Relaxed structures from a DFT study of an O vacancy in amorphous InGaZnO4 (cooled at 3 K/ps)

They can include metastable forms and reference structures, such as a clean host or a free molecule. Learned potentials proposed many of the starting structures, and made any amorphous part.

A periodic cell (Ga24In24O95Zn24, charge +2), relaxed in r2SCAN:
167
Lattice="12.8569 0 0 0 12.8569 0 0 0 12.8569" pbc="T T T"
O 3.793 12.797 0.056
Ga 2.381 1.165 0.179
Ga 9.577 7.254 0.164
In 8.074 2.952 0.277
O 1.058 12.639 0.34
O 9.906 9.024 0.378
Zn 2.466 11.152 0.362
Zn 10.127 12.852 0.531
O 6.67 9.288 0.668
O 6.368 4.445 0.838
O 10.908 6.176 0.778
O 3.752 7.252 0.925
In 5.543 0.682 1.024
O 7.959 6.816 0.997
Zn 4.433 9.047 0.953
Ga 4.563 4.1 1.115
O 0.03 8.754 1.096
Zn 0.257 3.535 1.19
O 1.139 5.279 1.23
Zn 12.745 6.806 1.233
Zn 7.452 11.025 1.291
O 4.189 2.299 1.501
In 11.111 10.178 1.578
O 7.246 1.673 1.727
O 1.486 1.992 1.672
O 9.241 11.608 1.748
O 9.292 3.954 1.765
O 11.202 0.75 2.016
O 2.855 10.246 2.053
Ga 6.88 8.142 2.174
O 5.991 11.882 2.205
In 0.303 0.211 2.31
Zn 10.41 2.442 2.393
Ga 10.779 5.289 2.447
In 7.706 5.19 2.483
O 3.811 4.9 2.589
In 1.297 9.08 2.715
O 12.848 11.028 2.732
O 11.83 3.737 2.789
Ga 1.981 5.387 2.799
O 5.132 8.895 2.807
In 4.276 6.964 3.146
O 12.194 6.395 3.179
O 6.362 6.613 3.195
O 8.131 8.977 3.203
In 4.482 10.979 3.233
In 2.931 2.149 3.284
O 2.16 7.163 3.377
Zn 9.592 12.651 3.387
Ga 7.384 2.158 3.466
O 10.765 9.482 3.51
O 3.488 0.018 3.602
O 9.425 6.016 3.571
O 9.16 1.744 3.829
Zn 9.753 7.938 3.823
O 6.965 3.882 3.947
O 1.725 3.983 4.008
O 0.958 0.937 4.285
O 6.344 1.209 4.63
Zn 12.714 3.886 4.64
Ga 7.785 10.04 4.611
O 0.549 8.896 4.737
In 11.951 10.618 4.71
O 11.069 12.552 4.743
O 8.481 11.739 4.81
O 5.97 10.675 4.875
Zn 6.153 5.306 5.053
O 4.297 5.972 5.143
In 12.573 6.991 5.107
O 3.726 2.561 5.202
O 3.274 10.402 5.344
In 2.458 12.564 5.334
Ga 12.347 0.822 5.41
Zn 3.051 4.411 5.418
Zn 9.657 2.546 5.468
Zn 9.492 5.867 5.607
O 11.709 2.549 5.657
O 10.609 7.478 5.683
Ga 5.432 2.298 5.814
O 0.806 11.36 5.819
In 6.718 12.39 5.895
Ga 1.726 9.56 6.031
O 0.136 5.248 6.101
O 8.234 9.092 6.122
O 7.539 6.221 6.225
Ga 4.837 9.985 6.248
O 9.456 4.151 6.432
O 5.312 8.253 6.361
Zn 9.782 12.137 6.432
O 5.867 3.9 6.623
Ga 4.029 6.807 6.805
O 2.559 7.955 6.827
O 11.105 10.691 6.802
Ga 7.042 7.869 6.901
Zn 10.106 8.966 6.93
O 9.584 1.247 7.048
O 12.429 0.41 7.235
O 5.894 1.067 7.157
O 2.788 0.225 7.282
O 2.948 5.008 7.29
O 5.361 11.174 7.516
O 8.073 11.891 7.524
In 7.746 4.512 7.578
O 0.685 9.606 7.593
Ga 12.768 11.39 7.611
In 11.331 2.206 7.806
Zn 1.928 1.735 7.985
In 0.996 5.003 8.049
Zn 4.543 4.064 8.09
O 5.179 6.293 8.173
In 7.891 1.001 8.352
O 0.446 2.872 8.36
In 4.497 0.235 8.542
Ga 1.644 8.274 8.45
O 7.31 8.429 8.649
O 10.163 8.29 8.706
O 0.546 6.902 8.763
O 3.608 2.376 8.872
O 7.541 2.934 8.875
In 7.021 10.645 8.91
O 8.633 5.655 9.059
O 0.608 11.767 9.339
Ga 8.711 7.422 9.387
O 2.785 9.339 9.372
Zn 11.709 7.511 9.527
O 6.33 12.746 9.621
O 10.715 2.97 9.715
Ga 2.145 10.948 9.928
Ga 5.083 6.267 9.994
O 5.106 4.38 10.07
O 8.855 0.525 10.218
O 1.392 4.531 10.199
O 3.616 12.047 10.164
Zn 9.822 4.724 10.337
O 5.641 9.982 10.433
Zn 6.787 3.446 10.534
O 11.42 5.825 10.476
In 0.19 2.667 10.595
O 8.334 10.397 10.63
In 3.26 3.505 10.702
O 11.997 9.05 10.709
O 11.948 0.911 10.808
O 3.557 6.966 10.767
Zn 4.034 8.831 10.757
Ga 10.216 1.57 10.855
O 6.319 6.981 11.132
Ga 7.256 0.374 11.158
O 8.968 7.691 11.246
In 10.174 9.757 11.235
O 2.048 1.98 11.438
Ga 0.096 5.426 11.376
In 12.772 11.997 11.447
In 7.111 8.905 11.544
Ga 4.862 11.476 11.483
O 8.268 4.369 11.565
O 1.404 10.505 11.624
O 6.594 1.962 11.842
O 1.075 6.866 12.043
Zn 0.501 8.777 12.007
O 12.502 3.823 12.235
O 3.939 10.076 12.308
Zn 7.061 5.751 12.358
O 6.445 12.096 12.367
O 3.539 4.599 12.488
Ga 2.88 6.368 12.451
O 11.101 11.358 12.484
O 9.647 1.657 12.584

A periodic cell (Ga24In24O95Zn24, charge +2), relaxed in HSE06:
167
Lattice="12.8569 0 0 0 12.8569 0 0 0 12.8569" pbc="T T T"
O 3.765 12.838 0.08
Ga 2.333 1.158 0.162
Ga 9.583 7.255 0.166
In 8.073 2.949 0.274
O 1.025 12.642 0.337
O 9.928 9.018 0.383
Zn 2.476 11.174 0.361
Zn 10.14 0 0.544
O 6.682 9.292 0.655
O 6.373 4.456 0.828
O 10.904 6.174 0.783
O 3.759 7.267 0.918
In 5.526 0.695 1.026
O 7.965 6.825 0.987
Zn 4.428 9.062 0.95
Ga 4.576 4.109 1.127
O 0.039 8.751 1.11
Zn 0.264 3.542 1.204
O 1.133 5.284 1.25
Zn 12.736 6.804 1.252
Zn 7.444 11.039 1.296
O 4.239 2.327 1.575
In 11.113 10.178 1.582
O 7.236 1.677 1.721
O 1.502 1.977 1.679
O 9.274 3.955 1.76
O 9.243 11.611 1.753
O 11.213 0.769 2.014
O 2.85 10.26 2.062
Ga 6.883 8.155 2.165
O 5.964 11.887 2.185
In 0.294 0.21 2.313
Zn 10.403 2.453 2.409
Ga 10.766 5.293 2.448
In 7.696 5.2 2.466
O 3.823 4.939 2.581
In 1.304 9.083 2.714
O 12.84 11.033 2.727
O 11.819 3.749 2.796
Ga 2 5.394 2.8
O 5.132 8.913 2.801
In 4.284 6.981 3.131
O 12.168 6.407 3.188
O 6.359 6.63 3.164
O 8.12 8.992 3.205
In 4.479 10.988 3.234
In 2.95 2.127 3.288
O 2.175 7.177 3.355
Zn 9.581 12.654 3.397
Ga 7.381 2.172 3.457
O 10.772 9.492 3.506
O 3.497 0.008 3.645
O 9.407 6.026 3.551
O 9.153 1.75 3.83
Zn 9.749 7.95 3.815
O 6.957 3.896 3.92
O 1.737 3.982 3.995
O 0.951 0.909 4.286
Zn 12.724 3.886 4.644
Ga 7.774 10.045 4.616
O 6.378 1.224 4.652
O 0.553 8.885 4.729
In 11.956 10.619 4.702
O 11.069 12.542 4.742
O 8.469 11.738 4.823
O 5.963 10.689 4.881
Zn 6.152 5.297 5.055
O 4.304 5.989 5.138
In 12.55 6.992 5.102
O 3.747 2.568 5.184
In 2.445 12.549 5.349
Ga 12.344 0.808 5.411
Zn 3.071 4.413 5.398
O 3.27 10.399 5.367
Zn 9.671 2.523 5.486
Zn 9.463 5.869 5.58
O 11.723 2.535 5.674
O 10.598 7.473 5.667
Ga 5.437 2.294 5.822
O 0.802 11.345 5.816
In 6.719 12.393 5.9
Ga 1.724 9.545 6.025
O 0.132 5.263 6.095
O 8.231 9.089 6.113
O 7.522 6.223 6.237
Ga 4.838 9.991 6.254
O 9.42 4.153 6.393
O 5.313 8.264 6.384
Zn 9.781 12.126 6.437
O 5.872 3.895 6.626
Ga 4.03 6.812 6.797
O 2.565 7.957 6.834
O 11.107 10.677 6.792
Ga 7.045 7.877 6.898
Zn 10.109 8.95 6.929
O 9.597 1.239 7.069
O 12.421 0.383 7.23
O 5.89 1.053 7.155
O 2.802 0.249 7.272
O 2.933 4.988 7.272
O 5.37 11.166 7.525
O 8.063 11.897 7.531
In 7.758 4.505 7.572
O 0.689 9.598 7.583
Ga 12.761 11.37 7.608
In 11.357 2.162 7.818
Zn 1.972 1.77 7.999
In 0.996 5.002 8.035
Zn 4.545 4.087 8.094
O 5.136 6.281 8.185
In 7.894 0.999 8.354
O 0.449 2.866 8.364
Ga 1.639 8.27 8.444
In 4.501 0.224 8.537
O 7.326 8.433 8.641
O 10.168 8.251 8.692
O 0.55 6.893 8.75
O 3.629 2.38 8.893
O 7.528 2.926 8.853
In 7.027 10.644 8.914
O 8.631 5.649 9.054
O 0.589 11.738 9.344
Ga 8.713 7.415 9.388
O 2.752 9.332 9.393
Zn 11.711 7.492 9.538
O 6.323 12.742 9.62
O 10.72 2.942 9.704
Ga 2.134 10.947 9.941
Ga 5.084 6.263 10.004
O 5.099 4.385 10.086
O 8.84 0.53 10.217
O 1.397 4.523 10.185
O 3.619 12.035 10.155
Zn 9.83 4.713 10.324
O 5.654 9.972 10.431
Zn 6.792 3.446 10.521
O 11.435 5.804 10.481
In 0.186 2.666 10.593
O 8.342 10.369 10.623
In 3.256 3.512 10.709
O 11.979 9.035 10.725
O 11.952 0.907 10.809
O 3.578 6.97 10.789
Zn 4.026 8.84 10.757
Ga 10.215 1.556 10.853
O 6.338 6.981 11.116
Ga 7.239 0.396 11.152
O 8.975 7.689 11.248
In 10.172 9.751 11.254
O 2.04 1.99 11.429
Ga 0.115 5.416 11.372
In 12.759 11.99 11.447
In 7.118 8.895 11.54
Ga 4.881 11.465 11.454
O 8.274 4.355 11.561
O 1.393 10.515 11.634
O 6.595 1.977 11.837
O 1.087 6.853 12.044
Zn 0.494 8.772 12.017
O 12.534 3.814 12.232
Zn 7.086 5.751 12.347
O 3.946 10.098 12.303
O 6.421 12.12 12.353
O 3.537 4.593 12.5
Ga 2.889 6.368 12.459
O 11.099 11.352 12.482
O 9.633 1.646 12.572

A periodic cell (Ga24In24O95Zn24), relaxed in r2SCAN:
167
Lattice="12.8569 0 0 0 12.8569 0 0 0 12.8569" pbc="T T T"
O 3.861 12.667 0.109
Ga 2.554 1.19 0.219
In 8.04 2.985 0.225
Ga 9.645 7.381 0.194
O 9.722 9.183 0.277
O 1.16 12.684 0.33
Zn 2.413 11.128 0.363
Zn 10.203 12.833 0.547
O 6.454 4.494 0.714
O 6.631 9.281 0.718
Zn 12.829 6.819 0.86
O 3.837 7.154 0.875
Ga 4.668 4.085 0.957
O 10.955 6.337 0.979
O 8.015 6.859 1.033
Zn 4.374 9.015 0.989
In 5.574 0.584 1.114
Zn 0.412 3.591 1.071
O 0.08 8.742 1.104
O 4.19 2.238 1.155
O 1.096 5.362 1.435
Zn 7.517 10.945 1.365
In 11.117 10.147 1.495
O 7.192 1.739 1.718
O 1.555 2.071 1.685
O 9.323 3.973 1.708
O 9.259 11.622 1.776
O 11.271 0.725 2.036
O 2.793 10.209 2.058
Zn 10.401 2.407 2.189
Ga 6.783 8.112 2.22
In 0.39 0.203 2.287
O 6.013 11.783 2.258
In 7.747 5.207 2.422
Ga 10.875 5.275 2.541
O 11.875 3.657 2.645
O 3.953 4.544 2.581
O 12.808 11.023 2.726
O 5.031 8.793 2.828
In 1.202 9.12 2.829
In 4.133 6.718 3.002
In 3.123 2.557 3.071
O 6.276 6.516 3.131
Ga 1.178 5.673 3.207
In 4.412 10.942 3.232
O 8.052 8.916 3.28
O 3.457 0.102 3.395
O 2.126 7.249 3.399
O 10.817 9.355 3.394
Zn 9.586 12.634 3.404
Ga 7.442 2.192 3.458
O 9.465 6 3.566
O 12.284 6.14 3.684
O 9.211 1.738 3.768
Zn 9.722 7.924 3.837
O 7.057 3.915 3.94
O 1.625 4.133 4.173
O 0.816 1.124 4.26
Zn 0.005 3.057 4.277
O 6.365 1.219 4.573
Ga 7.658 9.97 4.689
In 11.86 10.526 4.708
O 8.424 11.662 4.8
O 10.987 12.459 4.801
O 0.464 8.902 4.911
O 5.888 10.703 4.883
Zn 6.122 5.349 4.965
O 3.733 2.566 5.094
O 4.238 5.981 5.096
In 2.537 12.811 5.197
O 3.231 10.546 5.336
Zn 9.768 2.471 5.433
Ga 12.422 0.473 5.536
Zn 3.078 4.404 5.47
O 0.77 11.6 5.505
Zn 9.424 5.853 5.575
O 11.788 2.33 5.726
In 12.534 6.879 5.676
O 10.509 7.479 5.747
Ga 5.44 2.298 5.754
In 6.704 12.388 5.889
Ga 1.615 9.875 6.036
O 7.486 6.207 6.196
O 5.249 8.307 6.232
O 8.067 9.041 6.215
Ga 4.75 10.036 6.274
O 9.485 4.112 6.354
Zn 9.718 12.065 6.416
O 5.824 3.922 6.548
Ga 3.967 6.907 6.73
O 2.547 8.15 6.833
O 11.009 10.563 6.775
O 9.583 1.208 7.025
Ga 6.846 7.766 7.031
Zn 9.901 8.928 6.991
O 5.905 1.075 7.092
O 2.855 0.268 7.183
O 2.994 5.132 7.31
O 12.338 0.201 7.414
In 7.757 4.479 7.484
O 8.063 11.868 7.521
O 5.356 11.169 7.554
O 0.756 9.942 7.712
In 11.314 2.154 7.845
Zn 4.539 3.977 8.037
In 0.999 5.22 8.052
O 5.28 6.567 8.068
Ga 12.283 11.244 8.117
Zn 1.355 0.919 8.164
In 7.948 0.979 8.372
In 4.517 0.343 8.545
O 0.427 2.642 8.464
Ga 1.736 8.507 8.468
O 7.312 8.414 8.713
O 7.509 2.926 8.776
O 10.184 8.333 8.801
O 3.837 2.362 8.918
O 8.66 5.675 8.942
In 7.01 10.647 8.944
O 0.713 7.141 8.989
O 2.941 9.536 9.34
Ga 8.724 7.418 9.435
O 1.063 12.309 9.443
Zn 11.724 7.481 9.549
O 6.409 12.786 9.572
O 10.562 2.909 9.664
O 11.522 11.138 9.763
O 5.187 4.507 9.93
Ga 5.151 6.371 9.891
O 1.548 4.551 10.048
Ga 2.329 11.123 9.984
O 11.611 5.594 10.083
Zn 9.858 4.699 10.185
O 8.882 0.539 10.28
O 3.818 12.149 10.251
Zn 6.828 3.509 10.444
O 5.717 10.02 10.548
In 0.343 2.661 10.596
In 3.399 3.47 10.627
O 3.573 7.026 10.64
O 8.387 10.307 10.584
Zn 4.126 8.872 10.732
Ga 10.219 1.608 10.932
In 10.347 9.943 11.046
Ga 7.245 0.421 11.15
O 11.97 1.087 11.082
Ga 0.247 5.463 11.134
O 6.234 7.061 11.186
O 11.729 8.414 11.241
O 8.862 7.404 11.312
In 12.758 12.072 11.32
O 2.172 2.031 11.495
O 8.346 4.362 11.471
O 1.362 10.511 11.521
In 7.224 8.912 11.627
Ga 4.906 11.47 11.621
O 6.604 2.041 11.75
O 1.17 6.825 12.02
Zn 0.55 8.829 11.973
O 12.664 3.954 12.143
Zn 7.285 5.856 12.232
Ga 3.005 6.383 12.323
O 3.894 10.036 12.327
O 3.597 4.615 12.383
O 6.521 12.14 12.407
O 11.218 11.372 12.566
O 9.643 1.673 12.678

A periodic cell (Ga24In24O95Zn24), relaxed in HSE06:
167
Lattice="12.8569 0 0 0 12.8569 0 0 0 12.8569" pbc="T T T"
O 3.866 12.691 0.121
Ga 2.561 1.206 0.238
In 8.03 2.986 0.22
Ga 9.645 7.379 0.194
O 9.748 9.175 0.284
Zn 2.427 11.152 0.384
O 1.169 12.707 0.355
Zn 10.216 12.84 0.558
O 6.451 4.499 0.706
O 6.655 9.278 0.705
Zn 12.822 6.812 0.844
Ga 4.67 4.094 0.94
O 3.825 7.163 0.868
O 10.95 6.331 0.979
O 8.02 6.86 1.025
Zn 4.36 9.019 0.984
In 5.57 0.586 1.132
Zn 0.401 3.591 1.074
O 0.085 8.73 1.114
O 4.196 2.252 1.183
O 1.07 5.358 1.447
Zn 7.522 10.947 1.369
In 11.125 10.145 1.494
O 7.176 1.751 1.718
O 1.567 2.084 1.705
O 9.301 3.967 1.704
O 9.268 11.624 1.781
O 11.285 0.745 2.03
O 2.796 10.197 2.065
Zn 10.39 2.414 2.208
Ga 6.785 8.12 2.211
O 6.004 11.774 2.243
In 0.384 0.203 2.29
In 7.741 5.215 2.404
O 3.941 4.579 2.549
Ga 10.874 5.28 2.543
O 11.862 3.663 2.661
O 12.809 11.019 2.714
O 5.036 8.801 2.815
In 1.207 9.117 2.821
In 4.134 6.734 2.99
In 3.115 2.63 3.059
O 6.27 6.525 3.102
Ga 1.172 5.678 3.21
In 4.418 10.937 3.235
O 8.039 8.924 3.284
O 3.484 0.039 3.436
O 2.127 7.249 3.382
O 10.822 9.357 3.385
Zn 9.571 12.631 3.415
Ga 7.449 2.209 3.452
O 9.459 6.008 3.544
O 12.284 6.126 3.708
O 9.21 1.742 3.777
Zn 9.714 7.935 3.831
O 7.044 3.93 3.91
O 1.621 4.142 4.177
O 0.808 1.099 4.259
Zn 0.008 3.042 4.288
O 6.401 1.232 4.587
Ga 7.639 9.969 4.696
In 11.865 10.518 4.688
O 8.405 11.658 4.809
O 10.986 12.439 4.799
O 0.463 8.891 4.901
O 5.88 10.714 4.893
O 3.756 2.597 5.049
Zn 6.121 5.353 4.958
O 4.241 6.003 5.086
In 2.529 12.776 5.198
O 3.223 10.529 5.364
Ga 12.42 0.448 5.537
Zn 9.788 2.446 5.46
Zn 3.091 4.421 5.463
Zn 9.396 5.847 5.545
O 0.765 11.579 5.486
Ga 5.441 2.297 5.742
In 12.521 6.877 5.676
O 10.508 7.456 5.732
O 11.805 2.302 5.756
In 6.697 12.392 5.894
Ga 1.607 9.858 6.032
O 7.471 6.206 6.204
O 5.244 8.319 6.241
O 8.057 9.025 6.202
O 9.447 4.109 6.315
Ga 4.748 10.045 6.287
Zn 9.703 12.046 6.407
O 5.825 3.916 6.54
Ga 3.97 6.918 6.727
O 10.986 10.531 6.749
O 2.54 8.148 6.856
O 9.602 1.189 7.048
Ga 6.833 7.764 7.036
Zn 9.884 8.89 6.979
O 5.881 1.064 7.075
O 2.865 0.274 7.168
O 3.006 5.148 7.3
O 12.338 0.136 7.409
In 7.762 4.474 7.473
O 8.05 11.876 7.522
O 5.366 11.162 7.566
O 0.749 9.954 7.704
In 11.338 2.084 7.878
Zn 4.55 3.973 8.034
In 1.031 5.334 8.03
O 5.273 6.591 8.072
Ga 12.224 11.19 8.088
Zn 1.356 0.854 8.173
In 7.958 0.977 8.376
In 4.52 0.351 8.544
O 0.414 2.535 8.52
Ga 1.736 8.547 8.48
O 7.492 2.917 8.745
O 7.322 8.423 8.704
O 10.18 8.29 8.778
O 3.862 2.364 8.931
O 8.639 5.665 8.943
O 0.72 7.186 9.014
In 7.013 10.655 8.95
Ga 8.716 7.41 9.434
O 2.924 9.567 9.366
O 1.095 12.344 9.533
Zn 11.714 7.478 9.574
O 6.416 12.797 9.562
O 10.54 2.882 9.651
O 11.53 11.125 9.758
O 5.18 4.518 9.923
Ga 5.154 6.375 9.888
O 1.54 4.551 9.99
Ga 2.344 11.147 10.046
O 11.608 5.598 10.1
Zn 9.86 4.685 10.166
O 8.875 0.542 10.279
O 3.85 12.155 10.256
Zn 6.834 3.513 10.422
In 0.364 2.613 10.61
In 3.387 3.486 10.606
O 5.737 10.028 10.555
O 8.4 10.285 10.576
O 3.593 7.046 10.65
Zn 4.135 8.896 10.727
Ga 10.21 1.607 10.94
Ga 7.235 0.445 11.142
O 11.954 1.081 11.119
Ga 0.26 5.434 11.111
In 10.349 9.955 11.063
O 6.257 7.062 11.164
O 11.732 8.446 11.238
O 8.871 7.412 11.31
In 12.749 12.068 11.322
O 2.195 2.058 11.516
O 8.344 4.355 11.467
In 7.231 8.906 11.618
O 1.362 10.523 11.562
Ga 4.927 11.481 11.627
O 6.608 2.06 11.737
O 1.167 6.798 12.011
Zn 0.549 8.83 11.987
O 12.701 3.929 12.123
Zn 7.295 5.856 12.223
Ga 3.007 6.388 12.314
O 3.909 10.06 12.326
O 3.604 4.623 12.362
O 6.518 12.171 12.403
O 11.222 11.369 12.569
O 9.613 1.663 12.673

A periodic cell (Ga24In24O95Zn24), relaxed in r2SCAN:
167
Lattice="12.8569 0 0 0 12.8569 0 0 0 12.8569" pbc="T T T"
O 3.86 12.722 0.07
Ga 2.53 1.218 0.231
In 8.091 2.973 0.247
Ga 9.625 7.382 0.172
O 9.751 9.178 0.24
Zn 2.427 11.172 0.341
O 1.149 12.707 0.355
Zn 10.186 12.855 0.541
O 6.471 4.48 0.722
O 6.631 9.306 0.72
O 10.943 6.336 0.924
Zn 12.802 6.865 0.855
O 3.807 7.197 0.882
In 5.592 0.638 1.034
Ga 4.684 4.099 0.959
O 8.01 6.866 1.029
Zn 4.37 9.051 0.986
O 0.071 8.775 1.09
O 4.164 2.264 1.244
Zn 0.293 3.61 1.173
O 1.087 5.377 1.373
Zn 7.457 11.01 1.371
In 11.083 10.166 1.502
O 7.229 1.719 1.718
O 1.519 2.116 1.658
O 9.344 3.99 1.725
O 9.234 11.639 1.771
O 11.236 0.783 2.023
O 2.813 10.27 2.046
Ga 6.806 8.129 2.209
In 0.344 0.249 2.298
O 5.924 11.841 2.26
Zn 10.439 2.473 2.356
In 7.748 5.219 2.43
O 3.943 4.673 2.534
Ga 10.853 5.336 2.516
O 12.792 11.043 2.703
O 11.854 3.769 2.826
O 5.049 8.821 2.826
In 1.212 9.195 2.797
In 2.939 2.853 3.046
In 4.16 6.787 3.03
Ga 1.214 5.781 3.12
O 6.298 6.549 3.143
O 8.08 8.942 3.25
In 4.427 10.891 3.334
O 2.148 7.338 3.374
O 10.81 9.41 3.437
Zn 9.624 12.655 3.398
Ga 7.42 2.181 3.462
O 12.312 6.297 3.545
O 9.472 6.04 3.578
O 9.191 1.743 3.797
O 7.037 3.913 3.913
Zn 9.724 7.96 3.867
O 1.635 4.256 4.119
O 1.008 1.015 4.207
O 6.333 1.198 4.554
Ga 7.748 10.006 4.664
In 11.903 10.6 4.714
Zn 12.684 3.782 4.784
O 8.461 11.709 4.794
O 11.062 12.538 4.785
O 0.464 8.91 4.902
O 5.962 10.617 4.931
O 3.747 2.625 4.98
Zn 6.115 5.319 4.979
In 2.735 12.687 5.022
O 4.25 5.986 5.114
O 3.277 10.27 5.38
Ga 12.552 0.553 5.459
Zn 9.777 2.438 5.459
Zn 3.063 4.421 5.491
In 12.525 7.047 5.513
O 0.862 11.535 5.505
Zn 9.471 5.83 5.591
Ga 5.4 2.283 5.732
O 11.822 2.343 5.721
O 10.519 7.484 5.776
In 6.685 12.374 5.876
Ga 1.628 9.842 6.073
O 7.52 6.185 6.18
O 8.18 9.044 6.166
O 9.474 4.089 6.348
O 12.854 5.166 6.281
Ga 4.803 9.957 6.324
O 5.295 8.227 6.383
Zn 9.755 12.101 6.415
O 5.845 3.891 6.535
Ga 3.974 6.835 6.791
O 2.503 7.991 6.83
O 11.045 10.614 6.774
Ga 6.992 7.791 6.944
O 9.597 1.196 7.043
Zn 9.986 8.973 7.023
O 2.902 0.274 7.085
O 5.911 1.073 7.08
O 12.406 0.239 7.346
O 2.954 5.024 7.324
In 7.755 4.459 7.492
O 8.056 11.857 7.5
O 5.36 11.147 7.567
O 0.719 9.841 7.716
In 11.35 2.132 7.831
Zn 1.403 0.897 8.066
Zn 4.597 4.043 8.075
In 1.007 4.917 8.11
O 5.193 6.296 8.128
Ga 12.362 11.28 8.121
In 7.918 0.967 8.347
Ga 1.66 8.351 8.435
In 4.49 0.344 8.513
O 0.474 2.667 8.464
O 0.53 6.965 8.627
O 7.302 8.372 8.672
O 7.518 2.913 8.801
O 10.174 8.328 8.819
O 3.858 2.382 8.912
O 8.675 5.655 8.938
In 7.001 10.639 8.933
O 1.044 12.224 9.324
Ga 8.71 7.4 9.426
O 2.821 9.383 9.383
Zn 11.709 7.404 9.529
O 10.579 2.896 9.633
O 6.377 12.776 9.578
O 11.499 11.172 9.732
Ga 2.298 11.044 9.927
Ga 5.126 6.309 9.956
O 5.213 4.451 10.07
O 8.872 0.504 10.236
O 1.521 4.519 10.154
Zn 9.839 4.664 10.197
O 11.569 5.573 10.19
O 3.781 12.081 10.189
Zn 6.837 3.443 10.486
O 5.694 9.982 10.522
In 0.351 2.635 10.63
In 3.411 3.442 10.65
O 8.374 10.291 10.563
O 3.548 6.98 10.678
Zn 4.102 8.831 10.744
Ga 10.215 1.574 10.872
O 11.973 1.051 10.991
In 10.35 9.937 10.998
Ga 7.258 0.386 11.141
O 11.781 8.45 11.148
Ga 0.189 5.407 11.239
O 6.222 7.06 11.205
O 8.842 7.401 11.301
In 12.743 12.05 11.301
O 2.181 1.986 11.469
O 8.344 4.342 11.487
O 1.361 10.542 11.521
In 7.21 8.915 11.628
Ga 4.894 11.459 11.568
O 6.611 1.981 11.812
O 1.137 6.828 11.998
Zn 0.553 8.852 11.972
O 12.61 3.879 12.207
Zn 7.277 5.84 12.228
O 3.884 10.049 12.309
O 3.563 4.596 12.418
Ga 2.965 6.364 12.369
O 6.512 12.097 12.389
O 9.637 1.652 12.604
O 11.202 11.384 12.56
